Relaxed surfaces of YAuS2 (P63/mmc)

Miller indices refer to the conventional cell with roughly a = 4.2 Å, c = 14.6 Å. A slab's termination, or an adsorbate's site, needn't be the most stable one. Unless it was free, the lattice is the bulk crystal's, which may come from another functional.

A (10-10) slab (6 Au, 12 S and 6 Y atoms), relaxed in r2SCAN+rVV10:
24
Lattice="4.0615 0 0 0 14.7158 0 0 0 24.6796" pbc="T T F"
S 0 8.744 7.651
S 0 13.33 7.651
Au 0 11.037 7.879
Y 2.031 7.634 8.891
Y 2.031 14.439 8.891
S 0 1.377 9.931
S 0 5.981 9.931
Au 0 3.679 10.125
Au 2.031 11.037 11.236
S 2.031 8.78 11.266
S 2.031 13.293 11.266
Y 0 0 12.34
Y 0 7.358 12.34
S 2.031 1.422 13.413
Au 2.031 3.679 13.444
S 2.031 5.936 13.413
Au 0 11.037 14.555
S 0 8.735 14.748
S 0 13.339 14.748
Y 2.031 0.276 15.789
Y 2.031 7.082 15.789
Au 0 3.679 16.801
S 0 1.386 17.029
S 0 5.972 17.029

A (0001) slab (4 Au, 8 S and 4 Y atoms), relaxed in r2SCAN+rVV10:
16
Lattice="4.0615 0 0 0 7.0347 0 0 0 30.0158" pbc="T T F"
Au 2.031 6.207 9.358
S 0 4.904 9.705
S 2.031 1.542 9.852
Y 0 0.365 11.334
Y 2.031 3.802 11.319
S 0 2.692 12.729
S 2.031 6.151 12.727
Au 0 2.659 15.012
Au 2.031 6.176 15.004
S 0 2.634 17.288
S 2.031 6.209 17.287
Y 0 0.285 18.697
Y 2.031 3.883 18.681
S 0 5.059 20.163
S 2.031 1.387 20.311
Au 0 2.69 20.658

A (21-30) slab (16 Au, 32 S and 16 Y atoms), relaxed in r2SCAN+rVV10:
64
Lattice="10.7457 0 0 0 14.7158 0 0 0 25.4924" pbc="T T F"
S 0.902 8.742 7.588
S 0.902 13.332 7.588
Au 0.903 11.037 7.863
Y 2.988 7.364 8.426
Y 2.988 14.71 8.426
S 5.175 1.405 8.451
S 5.175 5.953 8.451
Au 4.967 3.679 8.696
S 7.645 8.773 9.023
S 7.645 13.3 9.023
Au 7.862 11.037 9.308
Y 10.007 7.806 9.467
Y 10.007 14.267 9.467
S 1.378 1.385 9.939
S 1.378 5.973 9.939
Au 1.474 3.679 10.065
S 3.873 8.755 10.441
S 3.873 13.318 10.441
Au 3.748 11.037 10.471
Y 6.201 0.167 10.613
Y 6.201 7.191 10.613
S 8.61 1.385 11.048
S 8.61 5.973 11.048
Au 8.726 3.679 11.191
S 0.138 8.781 11.746
S 0.138 13.293 11.746
Au 0.11 11.037 11.75
Y 2.394 0.089 12.199
Y 2.394 7.269 12.199
S 4.699 1.39 12.613
S 4.699 5.968 12.613
Au 4.6 3.679 12.66
Au 6.913 11.037 12.833
S 6.814 8.748 12.879
S 6.814 13.325 12.879
Y 9.12 7.447 13.293
Y 9.12 14.627 13.293
S 0.63 1.423 13.746
Au 0.657 3.679 13.742
S 0.63 5.935 13.746
Au 2.787 11.037 14.301
S 2.904 8.743 14.444
S 2.904 13.331 14.444
Y 5.313 7.525 14.88
Y 5.313 14.548 14.88
Au 7.765 3.679 15.022
S 7.641 1.397 15.052
S 7.641 5.96 15.052
Au 10.039 11.037 15.427
S 10.136 8.743 15.554
S 10.136 13.331 15.554
Y 1.507 0.448 16.025
Y 1.507 6.909 16.025
Au 3.651 3.679 16.185
S 3.868 1.416 16.47
S 3.868 5.942 16.47
Au 6.546 11.037 16.796
S 6.338 8.763 17.042
S 6.338 13.311 17.042
Y 8.525 0.006 17.066
Y 8.525 7.352 17.066
Au 10.611 3.679 17.629
S 10.611 1.384 17.904
S 10.611 5.974 17.904

A (11-20) slab (12 Au, 24 S and 12 Y atoms), relaxed in r2SCAN+rVV10:
48
Lattice="7.0347 0 0 0 14.7158 0 0 0 25.4538" pbc="T T F"
S 2.191 1.398 7.619
S 2.191 5.96 7.619
S 4.843 8.756 7.619
S 4.843 13.317 7.619
Y 0 0 7.944
Au 2.002 3.679 7.932
Y 0 7.358 7.944
Au 5.033 11.037 7.932
Y 3.517 0 9.502
Y 3.517 7.358 9.502
S 5.848 1.416 9.778
Au 6.054 3.679 9.769
S 5.848 5.942 9.778
S 1.187 8.774 9.778
Au 0.981 11.037 9.769
S 1.187 13.3 9.778
S 2.342 1.394 11.632
Au 2.3 3.679 11.615
S 2.342 5.964 11.632
S 4.692 8.752 11.632
Au 4.735 11.037 11.615
S 4.692 13.322 11.632
Y 0 0 11.834
Y 0 7.358 11.834
Y 3.517 0 13.62
Y 3.517 7.358 13.62
S 5.86 1.394 13.822
Au 5.817 3.679 13.839
S 5.86 5.964 13.822
S 1.175 8.752 13.822
Au 1.218 11.037 13.839
S 1.175 13.322 13.822
S 2.33 1.416 15.676
Au 2.537 3.679 15.685
S 2.33 5.942 15.676
S 4.705 8.774 15.676
Au 4.498 11.037 15.685
S 4.705 13.3 15.676
Y 0 0 15.951
Y 0 7.358 15.951
Y 3.517 0 17.51
Au 5.519 3.679 17.522
Y 3.517 7.358 17.51
Au 1.516 11.037 17.522
S 5.709 1.398 17.835
S 5.709 5.96 17.835
S 1.326 8.756 17.835
S 1.326 13.317 17.835

A (0001) slab (8 Au, 16 S and 8 Y atoms), relaxed in r2SCAN+rVV10 with the first 18 atoms held:
32
Lattice="4.0615 0 0 0 7.0347 0 0 0 44.7316" pbc="T T F"
Au 0 2.345 15.008
Au 2.031 5.862 15.008
S 0 2.345 17.287
S 2.031 5.862 17.287
Y 0 0 18.687
Y 2.031 3.517 18.687
S 2.031 1.172 20.086
S 0 4.69 20.086
Au 2.031 1.172 22.366
Au 0 4.69 22.366
S 2.031 1.172 24.645
S 0 4.69 24.645
Y 0 0 26.045
Y 2.031 3.517 26.045
S 0 2.345 27.444
S 2.031 5.862 27.444
Au 0 2.345 29.724
Au 2.031 5.862 29.724
Au 2.031 5.898 9.355
S 0 4.592 9.706
S 2.031 1.232 9.853
Y 0 0.052 11.334
Y 2.031 3.494 11.32
S 0 2.379 12.728
S 2.031 5.843 12.729
S 0 2.326 32.002
S 2.031 5.896 32.003
Y 2.031 3.569 33.397
Y 0 7.012 33.411
S 0 4.749 34.879
S 2.031 1.075 35.025
Au 0 2.38 35.377
